Relaxed structures from a DFT study of these cases:
- Ni on Ti's site in TiSi (Pnma)
- Ni on Si's site in TiSi (Pnma)

They can include metastable forms and reference structures, such as a clean host or a free molecule. Learned potentials proposed many of the starting structures, and made any amorphous part.

A periodic cell (NiSi96Ti95), relaxed in r2SCAN:
192
Lattice="0 -10.8938 9.9812 0 10.8938 9.9812 -13.0156 0 -9.9812" pbc="T T T"
Si -12.731 -2.726 -6.767
Ti -10.921 -0.907 -6.838
Si -12.733 0.908 -6.771
Si -9.448 0.908 -5.761
Ti -11.864 -2.715 -4.355
Ti -11.864 0.908 -4.354
Ti -11.864 4.531 -4.355
Si -10.04 -0.894 -4.279
Si -10.04 2.709 -4.279
Si -6.793 -0.908 -3.213
Ti -8.618 -2.718 -3.14
Ti -8.619 0.908 -3.139
Ti -10.906 -4.537 -1.855
Ti -10.907 -0.905 -1.856
Ti -4.399 -0.909 -1.855
Ti -10.907 2.721 -1.856
Ti -10.906 6.353 -1.855
Si -12.723 -6.357 -1.772
Si -12.73 -2.722 -1.777
Si -6.223 -2.726 -1.771
Si -12.73 0.908 -1.773
Si -6.222 0.908 -1.771
Si -12.73 4.538 -1.777
Si -12.723 8.173 -1.772
Si -9.487 -6.364 -0.698
Si -9.477 -2.722 -0.723
Si -9.474 0.908 -0.722
Si -2.968 0.908 -0.724
Si -9.477 4.538 -0.723
Ti -7.659 -4.543 -0.637
Ti -7.654 -0.909 -0.64
Ti -7.654 2.724 -0.64
Ti -11.882 -9.986 0.64
Ti -11.858 -6.366 0.64
Ti -11.872 -2.719 0.637
Ti -5.36 -2.72 0.64
Ti -11.87 0.908 0.639
Ti -5.362 0.908 0.64
Ti -11.872 4.535 0.637
Ti -5.36 4.535 0.64
Ti -11.858 8.182 0.64
Si -10.054 -4.534 0.721
Si -10.048 -0.907 0.722
Si -3.537 -0.907 0.721
Si -10.048 2.722 0.722
Si -3.537 2.723 0.721
Si -10.054 6.35 0.721
Si -9.967 -8.217 0.779
Si -6.786 -4.532 1.772
Si -6.793 -0.907 1.775
Si -0.29 -0.911 1.774
Si -6.793 2.722 1.775
Si -6.786 6.348 1.772
Ti -8.615 -6.321 1.86
Ti -8.617 -2.72 1.856
Ti -2.11 -2.726 1.857
Ti -8.617 0.908 1.856
Ti -2.107 0.908 1.854
Ti -8.617 4.536 1.856
Ti -8.615 8.136 1.86
Ti -10.921 -8.171 3.144
Ti -10.909 -4.536 3.137
Ti -4.399 -4.536 3.136
Ti -10.908 -0.908 3.138
Ti -4.398 -0.908 3.136
Ti -10.908 2.724 3.138
Ti -4.398 2.724 3.136
Ti -10.909 6.351 3.137
Ti -4.399 6.352 3.136
Si -12.731 -6.352 3.215
Si -6.228 -6.357 3.2
Si -12.732 -2.723 3.215
Si -6.222 -2.721 3.219
Si -12.732 0.908 3.218
Si -6.221 0.908 3.219
Si -12.732 4.539 3.215
Si -6.222 4.537 3.219
Si -6.228 8.172 3.2
Si -9.478 -6.352 4.262
Si -2.973 -6.359 4.266
Ti -7.652 -4.542 4.35
Ti -1.147 -4.542 4.35
Si -9.475 -2.722 4.275
Si -2.968 -2.726 4.27
Ti -1.144 -0.91 4.35
Si -9.478 0.908 4.271
Si -2.967 0.908 4.269
Ti -1.144 2.725 4.35
Si -9.475 4.537 4.275
Si -2.968 4.541 4.27
Ti -7.652 6.357 4.35
Si -9.478 8.168 4.262
Ti -7.648 -8.149 4.364
Ti -7.654 -0.906 4.354
Ti -7.654 2.722 4.354
Ti -7.648 9.965 4.364
Ti -5.366 -9.986 5.631
Ti -5.372 -6.358 5.622
Ti -11.87 -2.724 5.63
Ti -5.361 -2.726 5.63
Ti -11.872 0.908 5.629
Ti -5.36 0.908 5.631
Ti -11.87 4.54 5.63
Ti -5.361 4.541 5.63
Ti -5.372 8.173 5.622
Si -3.544 -8.172 5.71
Si -10.046 -4.541 5.715
Si -3.542 -4.542 5.712
Si -10.05 -0.907 5.721
Si -3.538 -0.909 5.711
Si -10.05 2.723 5.721
Si -3.538 2.724 5.711
Si -10.046 6.356 5.715
Si -3.542 6.358 5.712
Si -6.793 -8.17 6.769
Ti -8.618 -6.36 6.841
Ti -2.108 -6.358 6.845
Si -6.797 -4.537 6.765
Si -0.284 -4.54 6.763
Ti -2.108 -2.725 6.845
Si -6.792 -0.908 6.765
Si -0.285 -0.906 6.762
Ti -8.616 0.908 6.842
Ti -2.107 0.908 6.845
Si -6.792 2.724 6.765
Si -0.285 2.721 6.762
Ti -2.108 4.54 6.845
Si -6.797 6.353 6.765
Si -0.284 6.355 6.763
Ti -2.108 8.174 6.845
Ti -8.622 -2.72 6.86
Ti -8.622 4.535 6.86
Ti -4.399 -8.169 8.126
Ti -4.4 -4.538 8.128
Ti -10.899 -0.894 8.148
Ti -4.397 -0.907 8.126
Ti -10.899 2.709 8.148
Ti -4.397 2.723 8.126
Ti -4.4 6.354 8.128
Si -6.223 -6.352 8.21
Si -6.222 -2.724 8.212
Si -12.726 0.908 8.211
Si -6.216 0.908 8.211
Si -6.222 4.54 8.212
Ti -1.141 -8.174 9.343
Si -2.966 -6.355 9.26
Ti -7.659 -4.535 9.344
Ti -1.145 -4.54 9.338
Si -9.487 -2.714 9.283
Si -2.97 -2.724 9.26
Ti -7.649 -0.915 9.336
Ti -1.147 -0.908 9.34
Si -9.445 0.908 9.261
Si -2.968 0.908 9.259
Ti -7.649 2.731 9.336
Ti -1.147 2.723 9.34
Si -2.97 4.539 9.26
Ti -1.145 6.355 9.338
Si -2.966 8.171 9.26
Ti -1.141 9.989 9.343
Ti -5.367 -2.717 10.626
Ti -5.364 0.908 10.619
Ti -5.367 4.533 10.626
Si -3.542 -4.537 10.703
Si -3.546 -0.907 10.703
Si -3.546 2.722 10.703
Si -3.542 6.352 10.703
Si -9.967 -0.861 10.76
Si -0.282 -4.54 11.749
Si -0.282 6.356 11.749
Si -0.29 -8.167 11.756
Ti -2.11 -6.352 11.838
Ti -2.109 -2.722 11.836
Si -6.865 -0.886 11.771
Si -0.288 -0.906 11.755
Ti -2.118 0.908 11.837
Si -6.865 2.701 11.771
Si -0.288 2.722 11.755
Ti -2.109 4.538 11.836
Ni -8.504 0.908 11.982
Ti -4.414 -0.899 13.109
Ti -4.414 2.715 13.109
Si -6.244 0.908 13.214
Si -2.973 -2.719 14.247
Si -2.971 0.908 14.248
Ti -1.147 -4.536 14.331
Ti -1.146 -0.908 14.333
Ti -1.146 2.723 14.333
Si -3.544 -0.906 15.692
Si -0.281 -0.907 16.748
Si -0.281 2.722 16.748
Ti -2.108 0.908 16.826

A periodic cell (NiSi95Ti96), relaxed in r2SCAN:
192
Lattice="0 -10.8938 9.9812 0 10.8938 9.9812 -13.0156 0 -9.9812" pbc="T T T"
Ti -10.897 -0.899 -6.851
Si -12.725 -2.722 -6.765
Si -12.709 0.908 -6.761
Ni -9.553 0.908 -5.66
Ti -11.86 -2.707 -4.351
Ti -11.86 4.523 -4.351
Si -10.022 -0.853 -4.317
Ti -11.907 0.908 -4.333
Si -10.022 2.669 -4.317
Si -6.796 -0.905 -3.219
Ti -8.619 -2.711 -3.142
Ti -8.612 0.908 -3.104
Ti -10.905 -4.534 -1.857
Ti -10.903 -0.904 -1.867
Ti -4.397 -0.909 -1.855
Ti -10.903 2.72 -1.867
Ti -10.905 6.349 -1.857
Si -12.728 -6.352 -1.775
Si -12.728 -2.72 -1.775
Si -6.223 -2.721 -1.774
Si -12.733 0.908 -1.769
Si -6.219 0.908 -1.77
Si -12.728 4.536 -1.775
Si -12.728 8.167 -1.775
Si -9.475 -6.354 -0.723
Si -9.476 -2.722 -0.724
Si -9.484 0.908 -0.713
Si -2.967 0.908 -0.722
Si -9.476 4.538 -0.724
Ti -7.652 -4.537 -0.639
Ti -7.652 -0.905 -0.64
Ti -7.652 2.721 -0.64
Ti -11.874 -9.986 0.637
Ti -11.872 -6.357 0.64
Ti -11.871 -2.725 0.64
Ti -5.363 -2.724 0.641
Ti -11.872 0.908 0.644
Ti -5.362 0.908 0.642
Ti -11.871 4.54 0.64
Ti -5.363 4.54 0.641
Ti -11.872 8.173 0.64
Si -10.043 -8.173 0.718
Si -10.046 -4.54 0.722
Si -10.049 -0.91 0.723
Si -3.54 -0.908 0.722
Si -10.049 2.725 0.723
Si -3.54 2.724 0.722
Si -10.046 6.355 0.722
Si -6.793 -4.543 1.778
Si -6.795 -0.908 1.773
Si -0.285 -0.904 1.776
Si -6.795 2.724 1.773
Si -6.793 6.359 1.778
Ti -8.617 -6.362 1.86
Ti -8.616 -2.728 1.856
Ti -2.109 -2.723 1.855
Ti -8.619 0.908 1.856
Ti -2.111 0.908 1.857
Ti -8.616 4.543 1.856
Ti -8.617 8.178 1.86
Ti -10.897 -8.179 3.13
Ti -10.907 -4.535 3.135
Ti -4.401 -4.54 3.136
Ti -10.908 -0.908 3.137
Ti -4.4 -0.908 3.136
Ti -10.908 2.723 3.137
Ti -4.4 2.724 3.136
Ti -10.907 6.35 3.135
Ti -4.401 6.356 3.136
Si -12.725 -6.356 3.216
Si -6.225 -6.363 3.225
Si -12.732 -2.724 3.216
Si -6.222 -2.724 3.217
Si -12.731 0.908 3.217
Si -6.223 0.908 3.217
Si -12.732 4.539 3.216
Si -6.222 4.54 3.217
Si -6.225 8.179 3.225
Ti -7.668 -8.194 4.348
Si -9.48 -6.358 4.274
Si -2.967 -6.355 4.268
Ti -1.147 -4.538 4.349
Si -9.476 -2.723 4.269
Si -2.969 -2.723 4.269
Ti -1.145 -0.904 4.349
Si -9.476 0.908 4.269
Si -2.971 0.908 4.271
Ti -1.145 2.72 4.349
Si -9.476 4.538 4.269
Si -2.969 4.539 4.269
Si -9.48 8.174 4.274
Ti -7.668 10.009 4.348
Ti -7.654 -4.539 4.352
Ti -7.652 -0.908 4.351
Ti -7.652 2.724 4.351
Ti -7.654 6.354 4.352
Ti -5.356 -9.986 5.633
Ti -5.357 -6.357 5.634
Ti -11.869 -2.727 5.629
Ti -5.363 -2.725 5.631
Ti -11.87 0.908 5.63
Ti -5.363 0.908 5.631
Ti -11.869 4.543 5.629
Ti -5.363 4.541 5.631
Ti -5.357 8.173 5.634
Si -3.536 -8.17 5.712
Si -10.045 -4.542 5.711
Si -3.54 -4.54 5.711
Si -10.047 -0.908 5.713
Si -3.54 -0.909 5.713
Si -10.047 2.724 5.713
Si -3.54 2.724 5.713
Si -10.045 6.358 5.711
Si -3.54 6.356 5.711
Si -6.796 -8.173 6.762
Ti -8.619 -6.367 6.839
Ti -2.106 -6.353 6.845
Si -6.795 -4.542 6.764
Si -0.281 -4.533 6.759
Ti -8.615 -2.726 6.845
Ti -2.11 -2.726 6.846
Si -6.793 -0.908 6.765
Si -0.295 -0.909 6.766
Ti -8.615 0.908 6.843
Si -6.793 2.724 6.765
Si -0.295 2.725 6.766
Ti -8.615 4.541 6.845
Ti -2.11 4.542 6.846
Si -0.281 6.349 6.759
Si -6.795 6.358 6.764
Ti -2.106 8.168 6.845
Ti -2.116 0.908 6.85
Ti -4.397 -8.17 8.126
Ti -4.4 -4.541 8.126
Ti -10.906 -0.908 8.125
Ti -4.4 -0.908 8.127
Ti -10.906 2.724 8.125
Ti -4.4 2.724 8.127
Ti -4.4 6.356 8.126
Si -6.223 -6.357 8.207
Si -6.223 -2.725 8.207
Si -12.729 0.908 8.207
Si -6.222 0.908 8.209
Si -6.223 4.541 8.207
Ti -1.145 -8.17 9.34
Si -2.967 -6.354 9.259
Ti -7.652 -4.541 9.342
Ti -1.144 -4.539 9.34
Si -9.475 -2.724 9.258
Si -2.97 -2.725 9.26
Ti -7.651 -0.908 9.34
Ti -1.149 -0.91 9.345
Si -9.472 0.908 9.256
Si -2.969 0.908 9.262
Ti -7.651 2.724 9.34
Ti -1.149 2.726 9.345
Si -2.97 4.541 9.26
Ti -1.144 6.354 9.34
Si -2.967 8.17 9.259
Ti -1.145 9.985 9.34
Ti -5.364 -2.725 10.623
Ti -5.358 0.908 10.62
Ti -5.364 4.54 10.623
Si -3.54 -4.54 10.704
Si -10.043 -0.905 10.699
Si -3.541 -0.909 10.703
Si -3.541 2.725 10.703
Si -3.54 6.356 10.704
Si -0.285 -8.174 11.757
Ti -2.109 -6.355 11.836
Si -0.285 -4.541 11.755
Ti -2.108 -2.724 11.835
Si -6.795 -0.903 11.757
Si -0.286 -0.908 11.755
Ti -2.11 0.908 11.836
Si -6.795 2.718 11.757
Si -0.286 2.724 11.755
Ti -2.108 4.54 11.835
Si -0.285 6.357 11.755
Ti -8.636 0.908 11.878
Ti -4.395 -0.905 13.115
Ti -4.395 2.721 13.115
Si -6.23 0.908 13.207
Si -2.967 -2.723 14.249
Ti -1.147 -4.54 14.33
Ti -1.145 -0.908 14.332
Si -2.966 0.908 14.25
Ti -1.145 2.724 14.332
Si -3.536 -0.908 15.693
Si -0.283 -0.909 16.745
Si -0.283 2.725 16.745
Ti -2.106 0.908 16.827
